Relaxed structures: AlAs0.1875Sb0.8125/Al0.5Ga0.5Sb on GaSb(001)

Each layer is strained to the substrate's lattice, and an alloy is one quasirandom cell.

A superlattice of the two layers (Al36As5Ga12Sb43), relaxed in r2SCAN:
96
Lattice="8.6394 0 0 0 8.6394 0 0 0 36.5905" pbc="T T T"
Al 8.628 4.32 0.716
Al 0.107 0.001 0.793
Al 4.208 0.028 0.84
Al 4.33 4.291 0.771
As 2.134 0.029 2.263
Sb 6.501 0.026 2.252
Sb 2.135 4.302 2.266
Sb 6.505 4.291 2.32
Al 2.149 6.59 3.656
Al 2.061 2.062 3.752
Al 6.487 6.514 3.786
Al 6.601 2.119 3.882
As 0.052 2.111 5.27
Sb 4.29 2.121 5.251
Sb 0.042 6.51 5.27
Sb 4.276 6.524 5.257
Al 0.029 4.207 6.658
Al 4.302 4.317 6.739
Al 0.103 0.093 6.768
Al 4.208 0.01 6.854
As 2.136 0.02 8.245
Sb 6.495 0.017 8.241
Sb 2.143 4.307 8.26
Sb 6.503 4.303 8.25
Al 2.158 2.051 9.695
Al 2.144 6.595 9.675
Al 6.48 2.138 9.816
Al 6.495 6.503 9.792
Sb 0.042 2.118 11.3
Sb 4.276 2.117 11.298
Sb 0.043 6.527 11.299
Sb 4.278 6.524 11.299
Al 0.038 4.322 12.776
Al 4.284 4.305 12.796
Al 0.106 0.003 12.912
Al 4.208 0.018 12.93
Sb 6.494 4.294 14.302
As 2.141 0.027 14.368
Sb 6.491 0.019 14.354
Sb 2.148 4.306 14.371
Al 6.48 6.465 15.833
Al 2.154 6.592 15.764
Al 2.063 2.062 15.855
Al 6.593 2.164 15.921
As 0.022 2.147 17.323
Sb 4.313 2.141 17.332
Sb 0.016 6.492 17.334
Sb 4.299 6.498 17.341
Al 8.636 0.113 18.783
Ga 0.027 4.226 18.763
Ga 4.293 4.313 18.841
Ga 4.326 0.006 18.885
Sb 6.497 4.298 20.319
Sb 2.142 0.021 20.369
Sb 6.497 0.015 20.379
Sb 2.14 4.293 20.366
Al 2.162 2.158 21.941
Al 6.477 2.171 21.928
Al 2.138 6.476 21.889
Ga 6.506 6.46 21.869
Sb 4.335 6.467 23.413
Sb 4.323 2.169 23.484
Sb 8.636 2.161 23.48
Sb 8.628 6.476 23.455
Ga 4.325 4.337 24.999
Al 8.635 4.327 25.016
Al 4.328 8.619 25.002
Al 8.632 8.63 25.019
Sb 2.174 4.331 26.545
Sb 6.466 4.324 26.556
Sb 2.165 8.622 26.559
Sb 6.475 8.635 26.572
Al 2.164 2.165 28.096
Ga 6.468 2.167 28.097
Ga 2.166 6.467 28.104
Ga 6.473 6.472 28.1
Sb 4.329 2.165 29.648
Sb 8.624 2.175 29.637
Sb 4.323 6.475 29.638
Sb 8.635 6.466 29.625
Ga 4.336 4.325 31.183
Ga 8.622 4.329 31.186
Ga 4.322 8.635 31.164
Al 8.634 8.632 31.167
Sb 2.163 4.325 32.693
Sb 2.17 8.634 32.701
Sb 6.467 8.627 32.711
Sb 6.474 4.334 32.759
Al 2.163 2.165 34.233
Al 6.473 2.133 34.276
Al 2.176 6.475 34.254
Ga 6.459 6.508 34.297
Sb 0.017 2.138 35.796
Sb 4.299 2.14 35.811
Sb 0.011 6.501 35.797
Sb 4.305 6.495 35.863
